Relaxed structures from a DFT study of N on O's site next to interstitial Na in SiO2 (P3221)

They can include metastable forms, forms that only their symmetry keeps from distorting, and reference structures, such as a clean host or a free molecule. Many lattices were held, and may come from another functional. Learned potentials proposed many of the starting structures, and made any amorphous part.

A supercell with the defect (1 N, 1 Na, 47 O and 24 Si atoms, charge +1, net moment 1 μB), relaxed in r2SCAN:
73
Lattice="0 -8.5203 -5.416 0 8.5203 -5.416 9.8384 0 -5.416" pbc="T T T"
O 7.967 0.666 -13.809
O 8.787 3.138 -13.298
O 6.407 -1.322 -13.108
Si 9.748 4.276 -12.678
Si 9.524 -4.289 -12.648
Si 7.199 -0.028 -12.58
O 8.691 -3.066 -12.031
O 8.834 5.441 -12.036
O 6.14 1.005 -11.937
O 8.286 -0.507 -11.477
O 5.808 3.597 -11.541
O 3.198 -0.631 -11.393
Si 8.748 -1.928 -10.876
Si 3.768 -2.013 -10.785
Si 6.165 2.185 -10.84
Si 8.704 6.478 -10.802
O 7.67 -5.952 -10.207
O 5.233 -1.74 -10.163
O 7.642 2.321 -10.239
O 2.581 2.54 -10.229
O 7.774 -2.365 -9.677
O 5.084 1.854 -9.697
O 7.668 5.914 -9.692
O 2.789 -2.56 -9.605
O 0.202 1.576 -9.617
Si 6.309 -2.196 -9.052
Si 3.626 2.057 -9.056
Si 8.599 -6.518 -9.011
Si 8.653 1.97 -9.044
Si 6.263 6.227 -8.965
Si 1.335 -2.315 -8.943
O 5.899 -3.651 -8.474
O 5.597 4.845 -8.471
O 3.124 0.657 -8.44
O 8.245 0.606 -8.297
O 0.869 -3.693 -8.194
O 8.575 3.204 -7.994
O 3.685 3.17 -7.889
N 3.757 -5.241 -7.805
O 1.445 -1.219 -7.755
O 6.338 -1.138 -7.833
Si 4.987 -4.166 -7.271
Si 4.7 4.26 -7.254
Si 2.306 0.03 -7.198
Si 7.277 -0.011 -7.158
O 1.284 -7.488 -6.584
O 4.208 -2.9 -6.594
O 3.823 5.428 -6.569
O 1.335 1.128 -6.537
O 6.311 1.123 -6.549
Na 2.373 -4.041 -6.228
O 3.34 -0.478 -6.051
O 5.656 3.619 -6.125
O 0.822 3.663 -6.077
O 0.479 -5.063 -6.03
O 8.189 -0.633 -5.976
Si 1.119 -6.423 -5.397
Si 3.943 -1.816 -5.405
Si 1.299 2.279 -5.403
Si 6.212 2.278 -5.426
O 0.412 -1.812 -4.882
O 2.767 2.499 -4.763
O 0.297 6.675 -4.66
O 5.295 -1.535 -4.611
O 2.826 -2.541 -4.441
O 0.307 1.826 -4.212
O 5.229 1.8 -4.234
Si 1.393 -2.284 -3.687
Si 3.773 2.038 -3.589
O 0.863 -3.66 -3.03
O 3.316 0.674 -2.86
O 1.5 -1.172 -2.539
Si 2.338 -0.026 -1.783

A supercell with the defect (1 N, 1 Na, 47 O and 24 Si atoms, charge +1, net moment 1 μB), relaxed in HSE06:
73
Lattice="0 -8.5203 -5.416 0 8.5203 -5.416 9.8384 0 -5.416" pbc="T T T"
O 7.971 0.683 -13.797
O 8.804 3.149 -13.313
O 6.419 -1.313 -13.118
Si 9.76 4.277 -12.678
Si 9.531 -4.29 -12.648
Si 7.207 -0.025 -12.58
O 8.698 -3.075 -12.024
O 8.847 5.431 -12.027
O 6.149 0.995 -11.927
O 8.292 -0.516 -11.487
O 5.819 3.586 -11.546
O 3.201 -0.645 -11.406
Si 8.743 -1.933 -10.877
Si 3.761 -2.021 -10.785
Si 6.162 2.179 -10.838
Si 8.697 6.47 -10.802
O 7.659 -5.947 -10.198
O 5.215 -1.743 -10.152
O 7.629 2.317 -10.225
O 2.569 2.538 -10.218
O 7.756 -2.363 -9.692
O 5.07 1.855 -9.71
O 7.65 5.912 -9.706
O 2.77 -2.559 -9.616
O 0.189 1.572 -9.631
Si 6.301 -2.19 -9.053
Si 3.622 2.06 -9.056
Si 8.598 -6.51 -9.014
Si 8.651 1.973 -9.042
Si 6.258 6.233 -8.966
Si 1.327 -2.311 -8.942
O 5.902 -3.64 -8.464
O 5.596 4.858 -8.462
O 3.124 0.667 -8.434
O 8.251 0.617 -8.285
O 0.872 -3.684 -8.185
O 8.587 3.211 -8.003
O 3.693 3.175 -7.897
N 3.769 -5.235 -7.809
O 1.447 -1.211 -7.764
O 6.341 -1.125 -7.846
Si 5 -4.166 -7.264
Si 4.704 4.258 -7.254
Si 2.31 0.029 -7.201
Si 7.282 -0.011 -7.159
O 1.298 -7.491 -6.579
O 4.218 -2.911 -6.577
O 3.828 5.414 -6.557
O 1.344 1.118 -6.527
O 6.321 1.115 -6.538
Na 2.378 -4.048 -6.226
O 3.344 -0.49 -6.065
O 0.829 3.649 -6.086
O 5.661 3.606 -6.138
O 0.484 -5.073 -6.039
O 8.19 -0.648 -5.987
Si 1.118 -6.428 -5.398
Si 3.94 -1.819 -5.403
Si 1.297 2.272 -5.402
Si 6.211 2.274 -5.427
O 0.399 -1.816 -4.871
O 2.754 2.497 -4.75
O 5.28 -1.531 -4.599
O 0.276 6.673 -4.644
O 2.815 -2.534 -4.449
O 0.295 1.824 -4.223
O 5.22 1.805 -4.245
Si 1.391 -2.275 -3.686
Si 3.772 2.041 -3.592
O 0.875 -3.646 -3.017
O 3.325 0.686 -2.85
O 1.508 -1.156 -2.553
Si 2.347 -0.024 -1.786

A supercell with the defect (1 N, 1 Na, 47 O and 24 Si atoms, charge +1, net moment 1 μB), relaxed in PBEsol:
73
Lattice="0 -8.5203 -5.416 0 8.5203 -5.416 9.8384 0 -5.416" pbc="T T T"
O 7.954 0.645 -13.829
O 8.77 3.127 -13.281
O 6.399 -1.346 -13.083
Si 9.74 4.278 -12.68
Si 9.512 -4.29 -12.65
Si 7.191 -0.031 -12.578
O 8.822 5.461 -12.059
O 8.677 -3.052 -12.046
O 6.117 1.007 -11.95
O 8.29 -0.484 -11.464
O 5.8 3.614 -11.525
O 3.195 -0.607 -11.37
Si 8.756 -1.919 -10.876
Si 3.772 -2.006 -10.785
Si 6.166 2.186 -10.84
Si 8.707 6.486 -10.804
O 7.663 2.326 -10.266
O 7.688 -5.942 -10.225
O 5.252 -1.731 -10.18
O 2.594 2.541 -10.24
O 7.799 -2.37 -9.658
O 5.104 1.845 -9.672
O 7.689 5.896 -9.68
O 2.806 -2.571 -9.592
O 0.216 1.56 -9.598
Si 6.316 -2.202 -9.051
Si 3.628 2.048 -9.052
Si 8.598 -6.525 -9.012
Si 8.654 1.963 -9.045
Si 6.27 6.217 -8.964
Si 1.338 -2.321 -8.944
O 5.905 -3.675 -8.495
O 3.121 0.634 -8.452
O 5.589 4.825 -8.494
O 8.241 0.582 -8.315
O 0.863 -3.713 -8.212
O 8.547 3.194 -7.982
O 3.665 3.158 -7.87
N 3.742 -5.245 -7.795
O 6.32 -1.153 -7.815
O 1.434 -1.236 -7.733
Si 4.977 -4.168 -7.28
Si 4.691 4.263 -7.257
Si 2.299 0.028 -7.193
Si 7.266 -0.01 -7.158
O 1.262 -7.479 -6.603
O 4.206 -2.88 -6.615
O 6.291 1.14 -6.572
O 3.806 5.447 -6.591
O 1.318 1.14 -6.548
Na 2.367 -4.028 -6.236
O 5.653 3.645 -6.108
O 0.816 3.686 -6.058
O 0.469 -5.05 -6.013
O 8.181 -0.61 -5.956
O 3.339 -0.454 -6.029
Si 1.119 -6.422 -5.395
Si 3.954 -1.806 -5.403
Si 1.301 2.289 -5.399
Si 6.214 2.287 -5.428
O 0.436 -1.804 -4.899
O 2.786 2.512 -4.778
O 0.315 6.692 -4.676
O 5.321 -1.517 -4.619
O 2.848 -2.55 -4.427
O 0.327 1.822 -4.187
O 5.248 1.792 -4.219
Si 1.401 -2.291 -3.686
Si 3.78 2.041 -3.583
O 0.864 -3.683 -3.048
O 3.317 0.657 -2.873
O 1.487 -1.187 -2.518
Si 2.331 -0.025 -1.78

A supercell with the defect (1 N, 1 Na, 47 O and 24 Si atoms, charge +1, net moment 1 μB), relaxed in RPBE:
73
Lattice="0 -8.5203 -5.416 0 8.5203 -5.416 9.8384 0 -5.416" pbc="T T T"
O 7.97 0.616 -13.84
O 8.751 3.114 -13.262
O 6.377 -1.347 -13.069
Si 9.727 4.276 -12.674
Si 9.494 -4.296 -12.649
Si 7.187 -0.031 -12.578
O 8.801 5.47 -12.07
O 8.651 -3.055 -12.048
O 6.113 1.032 -11.972
O 5.808 3.643 -11.496
O 3.191 -0.595 -11.366
O 8.282 -0.477 -11.448
Si 8.752 -1.922 -10.87
Si 3.769 -2.005 -10.79
Si 6.184 2.199 -10.841
Si 8.705 6.499 -10.808
O 7.697 2.335 -10.292
O 2.62 2.539 -10.251
O 7.704 -5.946 -10.231
O 5.26 -1.731 -10.197
O 5.139 1.829 -9.657
O 7.707 5.897 -9.663
O 2.811 -2.581 -9.587
O 7.809 -2.383 -9.638
O 0.241 1.558 -9.578
Si 6.311 -2.211 -9.053
Si 3.649 2.034 -9.053
Si 8.665 1.95 -9.051
Si 8.607 -6.537 -9.008
Si 1.332 -2.319 -8.952
Si 6.275 6.217 -8.96
O 5.9 -3.692 -8.502
O 3.14 0.61 -8.463
O 5.594 4.813 -8.502
O 8.24 0.557 -8.34
O 0.84 -3.72 -8.231
O 8.529 3.173 -7.972
O 3.669 3.139 -7.858
N 3.74 -5.257 -7.783
O 6.294 -1.153 -7.816
O 1.422 -1.239 -7.727
Si 4.977 -4.167 -7.27
Si 4.69 4.262 -7.255
Si 2.298 0.031 -7.196
Si 7.252 -0.006 -7.17
O 1.248 -7.468 -6.612
O 4.2 -2.864 -6.623
O 1.312 1.157 -6.566
O 6.278 1.161 -6.599
O 3.785 5.45 -6.607
Na 2.345 -3.991 -6.245
O 5.66 3.671 -6.088
O 0.458 -5.042 -5.999
O 8.168 -0.593 -5.953
O 3.334 -0.437 -6.014
O 0.807 3.704 -6.036
Si 1.129 -6.417 -5.39
Si 3.959 -1.795 -5.396
Si 1.309 2.297 -5.398
Si 6.219 2.294 -5.429
O 0.445 -1.809 -4.91
O 2.804 2.529 -4.788
O 0.327 6.718 -4.699
O 5.339 -1.504 -4.627
O 2.864 -2.545 -4.399
O 0.352 1.807 -4.172
O 5.262 1.779 -4.214
Si 1.397 -2.296 -3.677
Si 3.785 2.031 -3.586
O 0.86 -3.702 -3.053
O 3.308 0.636 -2.893
O 1.45 -1.193 -2.5
Si 2.317 -0.026 -1.782
